Relaxed structures from a DFT study of the (30-31)[1-210] symmetric tilt grain boundary in hcp Os

They can include metastable forms and reference structures, such as a clean host or a free molecule. Learned potentials proposed many of the starting structures, and made any amorphous part.

One form of the boundary (Os60), relaxed in r2SCAN:
60
Lattice="2.738 0 0 -1.369 13.1679 0 0 0 23.7146" pbc="T T T"
Os 0 1.928 0.219
Os 1.369 4.181 0.621
Os 1.369 10.824 0.831
Os 0 13.061 1.251
Os 1.369 6.537 1.767
Os 0 8.834 1.867
Os 1.369 2.369 2.549
Os 0 4.558 3.028
Os 0 11.162 3.154
Os 0 0.36 3.471
Os 0 8.403 4.232
Os 1.369 6.21 4.571
Os 0 12.47 5.33
Os 1.369 3.63 5.417
Os 1.369 10.236 5.467
Os 0 1.408 6.104
Os 1.369 7.881 6.639
Os 0 5.555 6.766
Os 1.369 12.086 7.507
Os 0 9.825 7.81
Os 0 3.242 7.978
Os 1.369 0.986 8.429
Os 0 7.434 8.897
Os 1.369 5.188 9.184
Os 0 11.668 9.757
Os 1.369 9.399 10.131
Os 1.369 2.792 10.321
Os 0 0.529 10.782
Os 1.369 7.03 11.294
Os 0 4.766 11.515
Os 1.369 11.239 12.076
Os 0 8.986 12.478
Os 0 2.343 12.688
Os 1.369 0.107 13.109
Os 0 6.631 13.624
Os 1.369 4.334 13.724
Os 0 10.799 14.406
Os 1.369 8.61 14.885
Os 1.369 2.006 15.011
Os 1.369 12.808 15.329
Os 1.369 4.765 16.09
Os 0 6.957 16.428
Os 1.369 0.697 17.187
Os 0 2.932 17.324
Os 0 9.538 17.274
Os 1.369 11.76 17.962
Os 0 5.287 18.497
Os 1.369 7.613 18.623
Os 0 1.082 19.364
Os 1.369 3.343 19.667
Os 1.369 9.925 19.835
Os 0 12.182 20.287
Os 1.369 5.734 20.754
Os 0 7.98 21.041
Os 1.369 1.5 21.614
Os 0 3.769 21.988
Os 0 10.376 22.178
Os 1.369 12.639 22.639
Os 0 6.137 23.151
Os 1.369 8.402 23.373

One form of the boundary (Os64), relaxed in r2SCAN:
64
Lattice="2.738 0 0 -1.369 13.1679 0 0 0 25.4275" pbc="T T T"
Os 1.369 6.722 0
Os 0 0.147 0.456
Os 1.369 2.44 0.781
Os 1.369 9.124 0.997
Os 0 11.29 1.775
Os 1.369 4.969 2.001
Os 0 7.26 2.313
Os 1.369 0.664 2.799
Os 0 2.911 3.04
Os 1.369 9.295 3.499
Os 1.369 11.894 4.017
Os 0 5.712 4.442
Os 0 1.214 5.133
Os 1.369 3.521 5.155
Os 0 10.13 5.543
Os 1.369 7.726 5.689
Os 0 12.571 6.406
Os 1.369 5.36 6.893
Os 0 3.097 7.308
Os 1.369 9.583 7.703
Os 0 7.355 8.017
Os 0 0.599 8.386
Os 0 11.549 8.894
Os 0 4.937 9.203
Os 1.369 2.612 9.598
Os 0 9.147 10.049
Os 1.369 6.894 10.391
Os 1.369 0.234 10.778
Os 1.369 11.144 11.181
Os 1.369 4.466 11.497
Os 0 2.191 11.92
Os 1.369 8.723 12.377
Os 0 6.446 12.714
Os 1.369 13.021 13.169
Os 0 10.728 13.495
Os 0 4.044 13.711
Os 1.369 1.878 14.489
Os 0 8.199 14.715
Os 1.369 5.908 15.027
Os 0 12.504 15.512
Os 1.369 10.257 15.754
Os 0 3.873 16.213
Os 0 1.274 16.73
Os 1.369 7.456 17.156
Os 1.369 11.954 17.847
Os 0 9.646 17.868
Os 1.369 3.038 18.256
Os 0 5.442 18.403
Os 1.369 0.597 19.12
Os 0 7.808 19.607
Os 1.369 10.071 20.022
Os 0 3.584 20.417
Os 1.369 5.813 20.73
Os 1.369 12.569 21.099
Os 1.369 1.619 21.608
Os 1.369 8.231 21.917
Os 0 10.556 22.311
Os 1.369 4.021 22.763
Os 0 6.274 23.105
Os 0 12.934 23.492
Os 0 2.024 23.895
Os 0 8.702 24.211
Os 1.369 10.976 24.634
Os 0 4.445 25.09

One form of the boundary (Os64), relaxed in r2SCAN:
64
Lattice="2.738 0 0 -1.369 13.1679 0 0 0 25.4712" pbc="T T T"
Os 0.685 4.584 0.248
Os 0.685 11.225 0.626
Os 0.685 0.312 0.974
Os 0.685 6.922 1.551
Os -0.685 9.209 1.756
Os 0.685 2.682 1.96
Os 2.054 4.851 2.869
Os -0.685 11.743 2.955
Os 2.054 0.834 3.345
Os -0.685 7.444 3.838
Os 0.685 9.753 3.962
Os 0.685 2.94 4.418
Os 0.685 5.578 5.115
Os 0.685 12.096 5.414
Os -0.685 9.881 6.091
Os 2.054 3.344 6.515
Os 0.685 0.987 6.624
Os -0.685 7.371 7.022
Os 0.685 5.23 7.68
Os -0.685 11.732 7.834
Os 0.685 9.392 8.299
Os 0.685 2.807 8.743
Os 2.054 0.548 8.963
Os 0.685 7.058 9.491
Os 2.054 4.794 9.923
Os 0.685 11.32 10.164
Os -0.685 9.03 10.649
Os 2.054 2.371 11.042
Os 0.685 0.12 11.364
Os -0.685 6.63 11.846
Os 0.685 4.377 12.234
Os -0.685 10.884 12.493
Os 0.685 8.584 12.984
Os 0.685 1.943 13.361
Os 0.685 12.856 13.71
Os 0.685 6.246 14.287
Os 2.054 3.959 14.492
Os 0.685 10.486 14.696
Os -0.685 8.317 15.604
Os 2.054 1.425 15.691
Os -0.685 12.334 16.08
Os 2.054 5.724 16.574
Os 0.685 3.415 16.698
Os 0.685 10.227 17.153
Os 0.685 7.59 17.85
Os 0.685 1.072 18.149
Os 2.054 3.287 18.826
Os -0.685 9.824 19.251
Os 0.685 12.181 19.36
Os 2.054 5.796 19.757
Os 0.685 7.938 20.416
Os 2.054 1.436 20.57
Os 0.685 3.776 21.034
Os 0.685 10.361 21.479
Os -0.685 12.619 21.699
Os 0.685 6.11 22.226
Os -0.685 8.374 22.659
Os 0.685 1.848 22.9
Os 2.054 4.138 23.384
Os -0.685 10.797 23.777
Os 0.685 13.048 24.1
Os 2.054 6.537 24.582
Os 0.685 8.791 24.969
Os 2.054 2.284 25.229

One form of the boundary (Os128), relaxed in r2SCAN:
128
Lattice="5.476 0 0 -1.369 13.1679 0 0 0 25.3069" pbc="T T T"
Os -0.684 7.032 0.318
Os 2.054 7.032 0.317
Os 0.685 0.542 0.635
Os 3.423 0.541 0.635
Os 2.055 2.8 0.96
Os 4.79 2.8 0.961
Os -0.685 9.43 1.507
Os 2.055 9.429 1.507
Os 0.685 11.711 1.868
Os 3.422 11.711 1.868
Os 2.054 5.223 2.217
Os 4.79 5.223 2.217
Os 0.684 7.483 2.684
Os 3.422 7.481 2.688
Os 2.055 0.961 2.95
Os 4.79 0.961 2.95
Os 0.684 3.212 3.271
Os 3.423 3.214 3.276
Os 0.685 9.789 3.93
Os 3.422 9.79 3.93
Os -0.685 12.141 4.082
Os 2.053 12.144 4.084
Os 0.684 5.676 4.531
Os 3.422 5.671 4.534
Os 0.684 1.321 5.214
Os 3.422 1.328 5.217
Os -0.685 7.886 5.283
Os 2.053 7.886 5.284
Os 2.025 3.582 5.517
Os 4.819 3.582 5.517
Os -0.684 10.52 6.09
Os 2.053 10.52 6.09
Os 0.685 12.67 6.518
Os 3.422 12.67 6.518
Os 3.422 5.138 7.139
Os 0.684 5.138 7.15
Os 0.684 2.597 7.564
Os 3.422 2.603 7.558
Os 0.684 9.125 7.767
Os 3.422 9.128 7.768
Os -0.687 6.992 8.265
Os 2.055 6.992 8.265
Os 2.054 0.498 8.754
Os 4.79 0.498 8.754
Os -0.684 11.228 8.853
Os 2.053 11.227 8.854
Os 2.054 4.456 9.315
Os 4.79 4.456 9.315
Os 3.422 2.319 10.049
Os 0.684 2.318 10.052
Os -0.685 8.814 10.143
Os 2.053 8.814 10.143
Os 0.684 6.523 10.546
Os 3.422 6.523 10.547
Os -0.685 13.067 10.982
Os 2.053 13.068 10.983
Os 0.684 10.804 11.248
Os 3.422 10.805 11.246
Os 0.684 4.175 11.845
Os 3.422 4.174 11.845
Os 2.053 1.887 12.231
Os 4.791 1.886 12.231
Os 0.684 8.384 12.483
Os 3.422 8.385 12.484
Os 2.053 6.135 12.971
Os 4.791 6.135 12.971
Os 0.684 12.627 13.288
Os 3.422 12.626 13.288
Os -0.683 10.368 13.614
Os 2.052 10.368 13.614
Os 2.052 3.738 14.16
Os 4.792 3.738 14.16
Os 0.685 1.457 14.521
Os 3.422 1.457 14.521
Os -0.683 7.944 14.871
Os 2.053 7.945 14.871
Os 0.685 5.687 15.342
Os 3.423 5.685 15.338
Os -0.683 12.207 15.603
Os 2.052 12.207 15.603
Os 0.685 9.954 15.929
Os 3.423 9.955 15.925
Os 0.685 3.378 16.584
Os 3.422 3.379 16.583
Os 2.054 1.024 16.738
Os 4.792 1.027 16.736
Os 0.685 7.497 17.187
Os 3.423 7.492 17.184
Os 2.054 5.282 17.937
Os 4.792 5.282 17.937
Os 0.685 11.84 17.87
Os 3.423 11.847 17.867
Os -0.712 9.586 18.171
Os 2.082 9.586 18.17
Os 2.054 2.648 18.744
Os 4.791 2.648 18.743
Os 0.685 0.497 19.172
Os 3.422 0.497 19.172
Os 0.685 8.029 19.793
Os 3.423 8.03 19.804
Os 0.685 10.565 20.212
Os 3.423 10.571 20.217
Os 0.685 4.039 20.421
Os 3.423 4.043 20.421
Os 2.052 6.176 20.919
Os 4.794 6.176 20.919
Os -0.683 12.67 21.408
Os 2.053 12.67 21.408
Os 2.054 1.941 21.507
Os 4.791 1.94 21.506
Os -0.683 8.712 21.968
Os 2.053 8.712 21.968
Os 0.685 10.849 22.703
Os 3.423 10.85 22.705
Os 2.054 4.354 22.796
Os 4.792 4.354 22.796
Os 0.685 6.645 23.201
Os 3.423 6.645 23.199
Os 2.054 0.1 23.636
Os 4.792 0.101 23.636
Os 0.685 2.363 23.899
Os 3.423 2.363 23.901
Os 0.685 8.994 24.499
Os 3.423 8.993 24.498
Os -0.684 11.281 24.884
Os 2.054 11.281 24.884
Os 0.685 4.782 25.137
Os 3.423 4.784 25.137

The cleaved cell (Os60), relaxed in r2SCAN:
60
Lattice="2.738 0 0 -1.369 13.1679 0 0 0 36.7146" pbc="T T F"
Os 0.002 8.315 6.892
Os 1.371 6.122 7.292
Os 0.002 12.528 7.683
Os 1.371 10.286 7.968
Os 1.371 3.645 8.377
Os 0.002 1.401 8.687
Os 1.371 7.877 9.139
Os 0.002 5.635 9.503
Os 1.371 12.146 9.88
Os 0.002 9.872 10.294
Os 0.002 3.243 10.625
Os 1.371 0.961 11.002
Os 0.002 7.471 11.479
Os 1.371 5.216 11.835
Os 0.002 11.706 12.232
Os 1.371 9.44 12.655
Os 1.371 2.788 12.959
Os 0.002 0.522 13.345
Os 1.371 7.052 13.86
Os 0.002 4.786 14.135
Os 1.371 11.265 14.598
Os 0.002 9.011 15.012
Os 0.002 2.351 15.283
Os 1.371 0.109 15.672
Os 0.002 6.652 16.188
Os 1.371 4.339 16.334
Os 0.002 10.809 16.932
Os 1.371 8.624 17.445
Os 1.371 1.995 17.597
Os 1.371 12.802 17.894
Os 1.371 4.766 18.688
Os 0.002 6.966 19
Os 1.371 0.679 19.764
Os 0.002 2.917 19.906
Os 0.002 9.534 19.863
Os 1.371 11.752 20.56
Os 0.002 5.285 21.07
Os 1.371 7.615 21.205
Os 0.002 1.069 21.938
Os 1.371 3.331 22.235
Os 1.371 9.918 22.434
Os 0.002 12.174 22.875
Os 1.371 5.735 23.324
Os 0.002 7.981 23.642
Os 1.371 1.477 24.19
Os 0.002 3.757 24.539
Os 0.002 10.37 24.786
Os 1.371 12.628 25.246
Os 0.002 6.145 25.706
Os 1.371 8.421 26.006
Os 0.002 1.902 26.49
Os 1.371 4.177 26.886
Os 1.371 10.803 27.163
Os 0.002 13.044 27.596
Os 1.371 6.588 28.007
Os 0.002 8.819 28.269
Os 1.371 2.309 28.803
Os 0.002 4.559 29.076
Os 0.002 11.257 29.392
Os 0.002 0.293 29.823
